Relaxed structures from a DFT study of interstitial H in amorphous InGaZnO4 (cooled at 270 K/ps)

They can include metastable forms and reference structures, such as a clean host or a free molecule. Learned potentials proposed many of the starting structures, and made any amorphous part.

A periodic cell (24 Ga, 1 H, 24 In, 96 O and 24 Zn atoms, charge -1), relaxed in r2SCAN:
169
Lattice="12.9055 0 0 0 12.9055 0 0 0 12.9055" pbc="T T T"
Zn 11.789 2.008 0.075
O 6.121 9.685 0.074
In 10.257 7.734 0.316
Ga 4.068 2.88 0.367
O 0.549 1.018 0.471
O 2.989 9.915 0.619
In 3.761 6.338 0.793
Zn 1.455 11.333 0.809
In 0.493 7.02 0.872
O 12.669 10.549 0.887
O 5.5 12.485 0.924
O 10.637 5.707 0.991
O 8.041 4.042 1.133
O 1.135 5.018 1.134
O 9.287 11.295 1.097
O 8.5 8.589 1.249
In 9.707 0.412 1.611
O 5.491 2.75 1.602
O 10.675 2.472 1.726
Zn 9.799 4.188 1.843
O 11.742 7.945 1.882
In 6.545 8.673 1.941
O 2.984 2.368 1.978
Ga 1.411 1.291 2.074
O 4.646 7.845 2.071
Ga 3.177 9.03 2.232
O 1.912 7.689 2.333
O 1.939 12.466 2.317
Ga 6.846 3.695 2.386
O 3.804 5.255 2.593
Zn 12.3 9.724 2.551
Zn 9.066 10.091 2.618
Zn 6.453 12.047 2.591
O 8.081 0.215 2.926
In 1.986 4.232 2.889
Zn 10.791 6.596 3.016
O 11.268 0.251 3.115
O 0.608 2.596 3.093
O 7.113 10.287 3.212
In 4.656 1.843 3.278
O 6.564 5.163 3.48
O 9.547 5.099 3.624
O 3.726 10.045 3.608
In 11.556 2.284 3.716
O 10.698 10.283 3.748
O 4.931 12.769 3.806
O 6.827 2.546 3.926
In 4.762 6.549 3.923
O 6.623 7.631 3.948
O 9.281 7.705 3.914
O 0.638 9.45 4.023
In 2.911 11.849 4.002
Ga 8.062 6.264 4.096
Ga 8.101 1.228 4.432
In 1.354 7.484 4.371
O 12.101 7.078 4.532
Ga 11.093 11.964 4.464
O 9.59 2.293 4.59
O 1.641 5.391 4.603
O 4.225 3.104 4.846
O 2.372 0.724 4.918
O 3.424 7.799 5.079
In 6.887 9.252 5.236
O 11.706 4.106 5.256
In 10.465 8.668 5.261
O 12.785 11.878 5.278
In 6.12 4.017 5.389
Zn 5.48 12.319 5.642
In 9.569 4.057 5.68
Ga 0.471 10.15 5.704
O 10.004 12.73 5.724
O 7.226 0.337 5.832
O 12.593 1.783 5.763
O 7.961 5.417 5.823
Ga 3.643 9.498 5.801
Ga 0.868 0.364 5.914
O 4.864 5.615 5.874
Ga 11.963 5.852 5.853
O 8.717 9.901 5.909
O 5.269 10.425 5.885
O 2.258 10.737 5.915
Zn 2.906 5.032 6.028
Zn 3.333 1.966 6.119
H 1.172 8.142 6.415
Ga 0.252 3.395 6.596
O 11.83 9.522 6.563
Zn 10.827 1.249 6.779
O 10.5 6.612 6.762
O 2.182 3.348 6.895
In 8.565 11.761 6.85
O 6.719 2.977 7.031
O 6.605 7.942 6.98
O 4.668 0.619 7.069
O 0.231 5.209 7.126
O 9.954 2.874 7.362
Zn 8.398 6.587 7.399
O 1.699 0.565 7.57
Ga 6.475 1.25 7.648
In 4.832 6.97 7.599
O 3.611 8.829 7.733
O 3.022 5.972 7.813
Zn 1.796 7.518 7.842
O 11.989 0.243 8.023
Zn 10.581 9.546 8.092
O 7.294 12.617 8.293
Ga 3.359 0.225 8.384
O 12.701 2.98 8.462
Zn 11.255 6.867 8.548
O 8.799 8.21 8.476
O 9.663 11.122 8.476
Zn 3.002 4.095 8.717
Ga 0.422 1.283 8.751
Zn 6.76 3.869 8.831
O 8.159 5.21 8.803
Ga 7.033 8.653 8.797
O 6.068 10.305 8.91
Ga 0.284 5.084 9.048
O 0.418 6.965 9.04
Ga 4.217 9.97 9.091
O 3.122 11.475 9.124
In 10.486 3.19 9.326
O 3.385 1.73 9.384
O 6.457 1.954 9.412
O 5.709 7.475 9.501
O 11.205 8.493 9.531
O 4.769 4.173 9.567
O 11.387 5.134 9.59
In 10.895 12.309 9.577
O 10.087 1.262 9.943
Ga 6.915 11.737 9.861
O 1.662 4.498 10.053
Ga 4.861 2.366 10.208
O 0.876 0.547 10.338
Zn 9.469 8.398 10.424
In 1.269 11.32 10.394
O 1.463 9.308 10.459
Ga 8.398 5.359 10.619
Zn 12.82 8.181 10.556
O 7.497 8.943 10.796
O 12.119 11.229 10.779
O 4.294 9.502 10.935
O 8.339 11.773 11.028
O 9.51 3.866 11.146
O 5.631 12.317 11.099
O 6.905 4.504 11.216
Zn 5.142 5.301 11.166
O 9.416 6.647 11.409
Ga 5.81 8.362 11.354
Zn 9.172 0.627 11.483
In 11.128 5.171 11.848
Zn 2.668 8.71 11.802
Ga 1.702 0.904 11.938
O 5.202 2.072 11.988
O 12.425 3.545 11.966
O 10.138 9.458 12.038
O 2.593 2.427 12.14
In 1.55 4.256 12.102
O 12.183 7.063 12.051
O 2.449 12.087 12.092
Zn 7.831 3.217 12.318
O 5.262 6.897 12.266
Ga 6.221 0.6 12.467
O 2.202 7.043 12.503
In 8.217 10.229 12.498
In 4.495 11.107 12.518
O 3.799 4.581 12.563
Zn 11.259 11.139 12.609
O 10.734 0.333 12.671
O 7.882 1.316 12.726

A periodic cell (24 Ga, 1 H, 24 In, 96 O and 24 Zn atoms, charge -1), relaxed in HSE06:
169
Lattice="12.9055 0 0 0 12.9055 0 0 0 12.9055" pbc="T T T"
Zn 11.787 1.986 0.092
O 6.127 9.669 0.069
In 10.249 7.719 0.318
Ga 4.068 2.882 0.381
O 0.564 1.019 0.461
O 3.01 9.939 0.634
In 3.777 6.344 0.785
Zn 1.467 11.353 0.818
In 0.5 7.024 0.865
O 12.682 10.557 0.884
O 5.515 12.47 0.907
O 10.618 5.701 0.972
O 8.032 4.015 1.142
O 1.127 5.026 1.119
O 9.152 11.315 1.12
O 8.497 8.568 1.256
In 9.708 0.386 1.625
O 5.477 2.754 1.628
O 10.664 2.46 1.734
Zn 9.789 4.186 1.841
O 11.739 7.928 1.868
In 6.547 8.673 1.937
O 2.981 2.388 1.998
Ga 1.412 1.312 2.064
O 4.649 7.856 2.069
Ga 3.175 9.029 2.232
O 1.889 7.714 2.339
O 1.935 12.492 2.324
Ga 6.84 3.696 2.398
Zn 12.293 9.712 2.537
O 3.786 5.285 2.589
Zn 9.04 10.089 2.616
Zn 6.477 12.058 2.577
O 8.082 0.252 2.934
In 1.972 4.254 2.87
Zn 10.79 6.596 3.028
O 11.256 0.255 3.128
O 0.591 2.616 3.067
O 7.087 10.277 3.212
In 4.65 1.858 3.297
O 6.559 5.165 3.483
O 9.545 5.1 3.621
O 3.673 10.054 3.619
In 11.553 2.283 3.709
O 10.684 10.298 3.736
O 4.922 12.787 3.802
O 6.835 2.564 3.942
In 4.767 6.553 3.915
O 6.626 7.63 3.944
O 9.282 7.697 3.942
O 0.602 9.437 4.032
In 2.909 11.872 3.995
Ga 8.062 6.255 4.101
Ga 8.104 1.248 4.443
In 1.346 7.485 4.365
O 12.098 7.071 4.541
Ga 11.087 11.968 4.472
O 9.604 2.298 4.618
O 1.648 5.395 4.586
O 2.358 0.718 4.929
O 4.242 3.092 4.872
O 3.422 7.799 5.06
In 10.464 8.696 5.239
In 6.883 9.249 5.23
O 11.701 4.113 5.268
O 12.771 11.881 5.292
In 6.123 4.022 5.399
Zn 5.487 12.319 5.634
In 9.584 4.062 5.694
Ga 0.456 10.15 5.699
O 10.006 12.736 5.732
O 7.232 0.34 5.832
O 12.614 1.803 5.753
O 7.971 5.397 5.819
Ga 3.628 9.508 5.758
Ga 0.858 0.361 5.93
O 4.873 5.625 5.86
Ga 11.958 5.856 5.865
O 8.702 9.918 5.897
O 5.263 10.417 5.856
O 2.239 10.734 5.905
Zn 2.915 5.031 6.013
Zn 3.318 1.96 6.132
H 1.162 8.133 6.386
Ga 0.266 3.404 6.602
O 11.814 9.513 6.554
Zn 10.841 1.274 6.756
O 10.494 6.584 6.782
In 8.569 11.768 6.845
O 2.193 3.365 6.91
O 6.7 2.974 7.037
O 6.614 7.944 6.971
O 4.672 0.608 7.079
O 0.235 5.213 7.127
O 9.969 2.89 7.384
Zn 8.398 6.588 7.399
O 1.729 0.581 7.564
Ga 6.469 1.245 7.648
In 4.833 7.003 7.566
O 3.61 8.833 7.715
O 3.044 5.991 7.797
Zn 1.8 7.522 7.836
O 12.033 0.279 7.991
Zn 10.548 9.527 8.09
O 7.296 12.612 8.285
Ga 3.374 0.193 8.389
O 9.706 11.154 8.442
O 12.726 2.986 8.467
O 8.794 8.231 8.472
Zn 11.255 6.853 8.559
Ga 0.466 1.298 8.749
Zn 3.009 4.177 8.734
Zn 6.748 3.86 8.84
O 8.114 5.236 8.81
Ga 7.029 8.655 8.795
O 6.067 10.304 8.91
Ga 0.285 5.087 9.048
O 0.418 6.965 9.03
Ga 4.222 9.947 9.088
O 3.112 11.442 9.107
In 10.52 3.169 9.341
O 6.445 1.944 9.41
O 3.387 1.639 9.454
O 5.682 7.508 9.475
O 11.192 8.484 9.533
In 10.949 12.325 9.519
O 4.758 4.141 9.589
O 11.4 5.117 9.6
Ga 6.908 11.738 9.853
O 10.152 1.249 9.978
O 1.656 4.518 10.072
Ga 4.854 2.337 10.217
O 0.872 0.541 10.335
Zn 9.465 8.394 10.435
In 1.29 11.318 10.391
Zn 12.815 8.176 10.549
O 1.452 9.314 10.487
Ga 8.407 5.352 10.612
O 12.139 11.236 10.728
O 7.495 8.922 10.797
O 4.299 9.504 10.937
O 8.327 11.739 11.015
O 9.522 3.869 11.126
O 5.63 12.311 11.096
O 6.92 4.497 11.216
Zn 5.151 5.264 11.196
Ga 5.806 8.354 11.345
O 9.422 6.639 11.405
Zn 9.194 0.562 11.486
In 11.13 5.17 11.849
Zn 2.668 8.737 11.82
Ga 1.714 0.9 11.923
O 5.19 2.065 12.003
O 12.415 3.542 11.983
In 1.534 4.232 12.11
O 12.191 7.049 12.055
O 10.137 9.458 12.068
O 2.45 12.085 12.081
O 2.584 2.427 12.168
Zn 7.848 3.209 12.315
O 5.266 6.889 12.257
Ga 6.222 0.595 12.456
O 2.221 7.075 12.538
In 8.21 10.219 12.495
In 4.516 11.098 12.518
O 3.793 4.578 12.581
Zn 11.312 11.123 12.555
O 10.735 0.286 12.702
O 7.882 1.307 12.675

A periodic cell (24 Ga, 1 H, 24 In, 96 O and 24 Zn atoms, charge -1), relaxed in r2SCAN:
169
Lattice="12.9055 0 0 0 12.9055 0 0 0 12.9055" pbc="T T T"
O 6.141 9.698 0.042
Zn 11.812 2.053 0.161
Ga 4.047 2.877 0.341
In 10.231 7.694 0.325
O 0.562 1.042 0.507
O 2.93 9.838 0.497
In 3.714 6.321 0.787
Zn 1.48 11.317 0.828
In 0.46 7.001 0.86
O 12.693 10.544 0.86
O 5.499 12.495 0.933
O 10.678 5.691 0.972
O 8.145 4.052 1.147
O 9.405 11.237 1.117
O 1.13 5.007 1.161
O 8.473 8.563 1.23
O 5.545 2.826 1.525
In 9.835 0.347 1.739
O 3.035 2.353 1.939
O 10.732 2.467 1.855
Zn 9.881 4.209 1.915
O 11.731 7.953 1.888
In 6.491 8.709 1.92
O 4.64 7.791 2.014
Ga 1.463 1.292 2.091
Ga 3.179 9.022 2.159
Ga 6.881 3.772 2.346
O 1.938 7.653 2.295
O 1.959 12.461 2.317
Zn 12.306 9.735 2.524
O 3.806 5.24 2.601
Zn 9.097 9.986 2.649
Zn 6.509 12.057 2.575
In 1.996 4.255 2.931
O 8.155 0.244 2.973
Zn 10.817 6.677 3.11
O 4.077 10.209 3.136
O 7.157 10.303 3.133
In 4.737 1.912 3.208
O 0.696 2.581 3.158
O 11.402 0.223 3.253
O 6.58 5.221 3.44
O 9.605 5.145 3.684
In 11.631 2.301 3.798
O 0.848 9.619 3.804
O 10.762 10.269 3.769
O 5.069 12.872 3.803
O 6.872 2.621 3.89
In 4.743 6.582 3.905
O 6.61 7.654 3.91
O 9.291 7.776 3.949
In 3.154 11.848 3.857
Ga 8.079 6.315 4.081
Ga 8.116 1.324 4.44
In 1.373 7.562 4.367
O 1.651 5.46 4.63
O 12.166 7.044 4.552
Ga 11.152 11.901 4.559
O 9.653 2.303 4.768
O 4.244 3.131 4.781
O 2.442 0.704 4.857
O 3.489 7.991 4.972
In 6.81 9.283 5.154
O 11.858 3.995 5.267
In 6.112 4.077 5.36
In 10.429 8.778 5.387
Ga 0.852 10.138 5.55
O 12.749 11.702 5.649
O 2.536 10.92 5.735
Zn 5.517 12.393 5.652
Ga 0.978 0.288 5.826
O 12.595 1.621 5.822
In 9.668 4.197 5.795
O 7.897 5.427 5.787
Ga 12.13 5.775 5.835
O 8.547 10.065 5.772
O 10.071 12.649 5.818
O 7.243 0.455 5.867
O 4.792 5.643 5.86
O 5.289 10.508 5.853
Zn 3.408 1.972 6.045
Ga 3.727 9.523 5.978
Zn 2.83 5.062 6.097
O 1.008 8.511 6.353
Zn 10.666 1.36 6.638
Ga 0.269 3.271 6.656
O 10.51 6.041 6.787
In 8.491 11.79 6.841
O 2.206 3.268 6.887
O 6.485 7.985 6.944
O 6.561 3.024 7.042
O 4.646 0.626 7.077
O 0.314 5.097 7.178
O 9.88 2.882 7.439
Zn 8.23 6.515 7.369
H 12.071 12.23 7.429
O 1.594 0.39 7.584
In 4.784 6.943 7.629
Ga 6.457 1.289 7.664
O 2.943 6.038 7.839
O 3.623 8.891 7.794
Zn 10.276 9.254 7.841
Zn 1.78 7.699 7.935
O 11.814 12.872 8.114
O 7.345 12.693 8.337
Ga 3.306 0.231 8.361
O 12.613 2.743 8.429
O 8.684 8.068 8.432
O 9.545 10.91 8.402
Zn 11.134 6.757 8.494
Zn 2.945 3.985 8.712
Ga 6.967 8.666 8.743
Ga 0.32 1.085 8.761
Zn 6.658 3.878 8.832
O 8.035 5.204 8.809
O 6.087 10.354 8.88
O 0.343 7.048 9.005
Ga 0.326 5.22 9.064
Ga 4.245 10.045 9.143
O 3.119 11.507 9.165
O 3.323 1.764 9.328
O 6.398 1.966 9.43
In 10.564 3.108 9.368
O 11.07 8.439 9.411
O 5.683 7.493 9.498
O 4.705 4.178 9.583
O 11.436 5.078 9.61
In 10.557 12.005 9.757
Ga 7.009 11.726 9.865
O 10.23 1.151 9.979
O 1.626 4.471 10.037
Ga 4.793 2.365 10.208
O 0.841 0.477 10.364
Zn 9.404 8.346 10.414
O 1.409 9.276 10.401
Zn 12.667 8.249 10.509
In 1.226 11.284 10.473
Ga 8.36 5.305 10.606
O 7.487 8.992 10.756
O 12.059 11.166 10.837
O 4.28 9.504 10.937
O 8.531 11.779 10.967
O 9.494 3.821 11.112
O 5.748 12.228 11.136
Zn 5.112 5.312 11.165
O 6.866 4.496 11.267
Ga 5.808 8.371 11.342
O 9.376 6.601 11.392
Zn 9.249 0.781 11.559
Zn 2.624 8.639 11.737
In 11.106 5.166 11.828
Ga 1.679 0.912 11.949
O 5.107 1.987 11.969
O 12.411 3.551 11.996
O 12.143 7.089 12.029
O 10.12 9.403 12.013
O 2.554 2.45 12.094
In 1.532 4.288 12.103
O 2.454 12.106 12.107
O 5.212 6.917 12.237
Zn 7.815 3.234 12.356
O 2.151 6.961 12.444
Ga 6.21 0.591 12.459
In 8.244 10.222 12.51
O 3.784 4.576 12.551
In 4.485 11.084 12.555
O 7.848 1.333 12.694
Zn 11.23 11.105 12.678
O 10.746 0.391 12.773

A periodic cell (24 Ga, 1 H, 24 In, 96 O and 24 Zn atoms, charge -1), relaxed in HSE06:
169
Lattice="12.9055 0 0 0 12.9055 0 0 0 12.9055" pbc="T T T"
O 6.155 9.693 0.033
Zn 11.816 2.061 0.186
In 10.229 7.675 0.324
Ga 4.047 2.884 0.351
O 0.574 1.053 0.506
O 2.957 9.872 0.52
In 3.737 6.332 0.773
Zn 1.482 11.335 0.84
O 10.647 5.684 0.945
In 0.474 7.006 0.859
O 12.692 10.56 0.875
O 5.503 12.481 0.912
O 1.127 5.016 1.144
O 9.388 11.251 1.09
O 8.138 4.026 1.164
O 8.479 8.559 1.229
O 5.531 2.828 1.547
In 9.853 0.343 1.754
O 10.738 2.475 1.88
Zn 9.873 4.216 1.923
O 11.729 7.932 1.874
In 6.507 8.697 1.903
O 3.035 2.373 1.954
O 4.65 7.805 2.006
Ga 1.466 1.315 2.088
Ga 3.182 9.02 2.162
O 1.926 7.674 2.308
O 1.958 12.487 2.325
Ga 6.875 3.767 2.358
Zn 12.292 9.718 2.522
O 3.801 5.267 2.587
Zn 9.077 10.02 2.623
Zn 6.513 12.074 2.564
In 1.989 4.281 2.907
O 8.169 0.255 2.969
O 0.693 2.605 3.144
Zn 10.82 6.691 3.139
O 7.134 10.3 3.109
In 4.726 1.927 3.224
O 4.011 10.184 3.214
O 11.397 0.235 3.271
O 6.583 5.216 3.45
O 9.609 5.148 3.691
In 11.639 2.309 3.804
O 0.804 9.599 3.822
O 10.735 10.292 3.759
O 5.053 12.884 3.791
O 6.875 2.621 3.898
In 4.748 6.584 3.897
O 6.611 7.652 3.899
In 3.14 11.866 3.856
O 9.286 7.765 3.971
Ga 8.081 6.304 4.091
Ga 8.121 1.327 4.441
In 1.372 7.557 4.37
O 12.195 7.002 4.545
O 1.685 5.459 4.61
Ga 11.151 11.907 4.567
O 9.657 2.305 4.778
O 4.264 3.123 4.806
O 2.437 0.703 4.868
O 3.491 7.967 4.986
In 6.793 9.283 5.135
O 11.859 3.983 5.28
In 6.123 4.074 5.367
In 10.372 8.828 5.384
Ga 0.839 10.132 5.552
Zn 5.518 12.393 5.641
O 2.517 10.921 5.723
O 12.745 11.7 5.656
Ga 0.979 0.28 5.836
O 12.613 1.626 5.826
In 9.675 4.192 5.801
O 7.908 5.41 5.789
O 4.817 5.647 5.847
Ga 12.12 5.765 5.842
O 8.509 10.091 5.751
O 5.284 10.504 5.836
O 10.074 12.654 5.827
O 7.247 0.447 5.858
Ga 3.716 9.532 5.941
Zn 3.4 1.968 6.06
Zn 2.862 5.045 6.069
O 1.012 8.508 6.347
Zn 10.682 1.373 6.626
Ga 0.282 3.273 6.665
O 10.509 6.027 6.793
In 8.496 11.797 6.836
O 2.215 3.28 6.9
O 6.495 7.988 6.929
O 6.56 3.011 7.039
O 4.645 0.615 7.082
O 0.311 5.096 7.181
O 9.898 2.891 7.446
Zn 8.228 6.512 7.373
H 12.082 12.242 7.427
O 1.611 0.393 7.583
In 4.782 6.979 7.588
Ga 6.447 1.28 7.662
O 2.97 6.037 7.819
O 3.628 8.9 7.768
Zn 1.777 7.673 7.912
Zn 10.285 9.259 7.855
O 11.84 12.88 8.115
O 7.337 12.683 8.323
Ga 3.315 0.207 8.371
O 12.626 2.74 8.435
O 8.679 8.077 8.429
O 9.572 10.934 8.379
Zn 11.139 6.734 8.5
Zn 2.958 4.067 8.716
Ga 6.964 8.667 8.735
Ga 0.347 1.089 8.759
Zn 6.652 3.862 8.833
O 8.011 5.208 8.812
O 6.086 10.35 8.886
O 0.355 7.031 9.008
Ga 0.321 5.206 9.069
Ga 4.245 10.031 9.134
O 3.109 11.482 9.158
O 3.322 1.712 9.361
O 6.382 1.953 9.423
In 10.572 3.093 9.37
O 11.073 8.419 9.404
O 5.66 7.517 9.468
O 4.705 4.158 9.595
O 11.441 5.058 9.614
In 10.566 12.026 9.733
Ga 7.003 11.729 9.858
O 10.22 1.148 9.983
O 1.625 4.485 10.052
Ga 4.783 2.347 10.207
O 0.841 0.474 10.364
Zn 9.405 8.329 10.411
O 1.385 9.295 10.437
Zn 12.671 8.224 10.508
In 1.21 11.291 10.482
Ga 8.37 5.292 10.598
O 7.484 8.975 10.753
O 12.042 11.196 10.832
O 4.284 9.505 10.935
O 8.525 11.757 10.953
O 9.506 3.818 11.098
O 5.742 12.229 11.127
Zn 5.123 5.287 11.183
O 6.882 4.494 11.269
Ga 5.805 8.365 11.324
O 9.384 6.587 11.38
Zn 9.249 0.741 11.572
In 11.107 5.162 11.827
Zn 2.622 8.679 11.755
Ga 1.683 0.909 11.945
O 5.095 1.991 11.975
O 12.41 3.559 12.009
O 12.157 7.067 12.037
O 10.117 9.377 12.022
O 2.549 2.447 12.117
In 1.522 4.264 12.108
O 2.442 12.103 12.101
O 5.228 6.913 12.228
Ga 6.196 0.593 12.446
Zn 7.827 3.235 12.36
O 2.173 7.007 12.481
In 8.248 10.204 12.493
In 4.505 11.077 12.542
O 3.776 4.578 12.56
O 7.828 1.333 12.658
Zn 11.233 11.088 12.673
O 10.738 0.411 12.797

A periodic cell (24 Ga, 24 In, 96 O and 24 Zn atoms), relaxed in r2SCAN:
168
Lattice="12.9055 0 0 0 12.9055 0 0 0 12.9055" pbc="T T T"
Zn 11.786 2.021 0.091
O 6.087 9.713 0.165
In 10.198 7.704 0.306
Ga 4.031 2.896 0.366
O 0.544 1.049 0.496
O 2.911 9.842 0.52
In 0.448 7.037 0.804
O 12.669 10.565 0.848
Zn 1.456 11.328 0.816
In 3.67 6.316 0.858
O 10.661 5.683 0.988
O 5.528 12.471 0.965
O 8.097 4.045 1.128
O 1.083 5.037 1.168
O 8.426 8.566 1.229
O 9.456 11.167 1.167
O 5.503 2.835 1.576
In 9.829 0.304 1.695
O 10.73 2.397 1.804
Zn 9.857 4.113 1.834
O 11.723 7.987 1.816
O 2.999 2.381 1.958
Ga 1.448 1.297 2.08
O 4.67 7.774 2.089
In 6.49 8.765 2.075
O 1.977 7.648 2.247
Ga 3.217 9.039 2.17
O 2 12.478 2.273
Ga 6.878 3.732 2.369
Zn 12.367 9.725 2.505
Zn 6.508 12.012 2.63
O 3.706 5.266 2.709
Zn 9.18 9.897 2.655
O 8.131 0.222 2.903
In 1.904 4.266 2.943
Zn 10.816 6.527 2.899
O 0.649 2.577 3.145
O 4.151 10.221 3.137
O 11.387 0.124 3.216
In 4.695 1.892 3.231
O 7.296 10.286 3.343
O 6.553 5.185 3.474
O 9.572 5.066 3.62
O 0.993 9.663 3.72
In 11.607 2.204 3.775
O 9.276 7.7 3.786
In 3.143 11.845 3.84
O 5.061 12.854 3.834
O 6.865 2.587 3.916
O 10.854 10.115 3.914
Ga 8.078 6.24 4.045
In 4.771 6.569 3.958
O 6.645 7.633 4.021
O 12.165 7.09 4.336
In 1.425 7.603 4.3
Ga 8.113 1.253 4.397
O 9.641 2.244 4.638
Ga 11.192 11.839 4.569
O 1.461 5.49 4.693
O 4.22 3.095 4.822
O 2.376 0.662 4.857
O 3.491 7.975 5.004
O 11.786 4.069 5.238
In 10.575 8.399 5.207
In 7.057 9.182 5.328
In 6.086 4.012 5.393
Ga 0.974 10.166 5.491
O 12.825 11.671 5.528
In 9.655 4.069 5.66
Ga 12.294 5.817 5.669
O 2.67 10.871 5.742
Zn 5.517 12.342 5.673
O 7.279 0.346 5.816
O 12.583 1.676 5.785
O 7.994 5.401 5.794
O 10.055 12.616 5.76
Ga 0.913 0.293 5.882
O 4.782 5.597 5.9
O 5.486 10.428 5.899
Zn 3.311 1.937 6.041
Ga 3.884 9.499 5.982
Zn 2.785 5.049 6.088
O 8.955 9.7 6.146
O 0.826 8.523 6.282
O 10.767 6.744 6.56
Ga 0.201 3.301 6.685
Zn 10.804 1.198 6.807
O 2.152 3.292 6.877
In 8.517 11.828 6.856
O 6.497 7.89 7.04
O 4.624 0.61 7.061
O 6.602 2.973 7.065
O 0.21 5.13 7.178
O 9.983 2.869 7.347
Zn 8.023 6.466 7.422
O 1.641 0.479 7.577
Ga 6.377 1.265 7.714
In 4.71 6.875 7.684
O 2.831 6.066 7.782
O 3.619 8.876 7.791
Zn 1.719 7.728 7.858
O 11.89 0.086 8.042
Zn 9.786 9.328 7.995
O 7.159 12.594 8.289
Ga 3.311 0.228 8.374
Zn 11.253 6.88 8.435
O 12.647 2.831 8.484
O 9.428 11.086 8.534
O 8.569 7.93 8.617
Zn 2.889 3.874 8.736
Ga 0.316 1.124 8.754
O 8.087 5.103 8.794
Zn 6.639 3.842 8.885
O 0.328 7.094 9.012
Ga 6.851 8.525 8.968
O 6.047 10.245 8.97
Ga 0.309 5.244 9.064
Ga 4.195 10.006 9.188
O 3.106 11.496 9.162
O 3.323 1.77 9.337
In 10.527 3.137 9.327
O 11.027 8.593 9.273
O 6.363 1.936 9.471
O 11.383 5.154 9.535
O 4.666 4.172 9.586
O 5.577 7.286 9.563
In 10.8 12.157 9.597
O 10.084 1.184 9.928
Ga 6.908 11.705 9.889
O 1.621 4.524 10.042
Ga 4.769 2.372 10.264
O 0.835 0.497 10.367
O 1.407 9.296 10.401
Zn 9.439 8.312 10.455
Zn 12.61 8.358 10.466
In 1.241 11.308 10.452
Ga 8.361 5.297 10.599
O 12.073 11.132 10.8
O 7.405 8.868 10.874
O 4.258 9.476 10.991
O 9.502 3.835 11.108
Zn 5.092 5.384 11.129
O 8.322 11.75 11.084
O 5.609 12.26 11.128
O 6.843 4.502 11.225
O 9.372 6.585 11.415
Zn 9.174 0.656 11.505
Ga 5.755 8.406 11.585
Zn 2.587 8.633 11.749
In 11.111 5.185 11.785
Ga 1.675 0.927 11.947
O 5.115 2.005 12.018
O 12.403 3.57 11.983
O 12.102 7.129 11.976
O 10.086 9.404 11.991
O 2.555 2.463 12.088
In 1.534 4.308 12.107
O 2.442 12.116 12.111
Zn 7.77 3.219 12.326
O 5.178 6.892 12.341
O 2.14 6.942 12.435
Ga 6.202 0.569 12.466
O 3.763 4.595 12.587
In 8.212 10.21 12.555
In 4.437 11.122 12.589
Zn 11.22 11.115 12.629
O 10.72 0.334 12.704
O 7.837 1.329 12.678
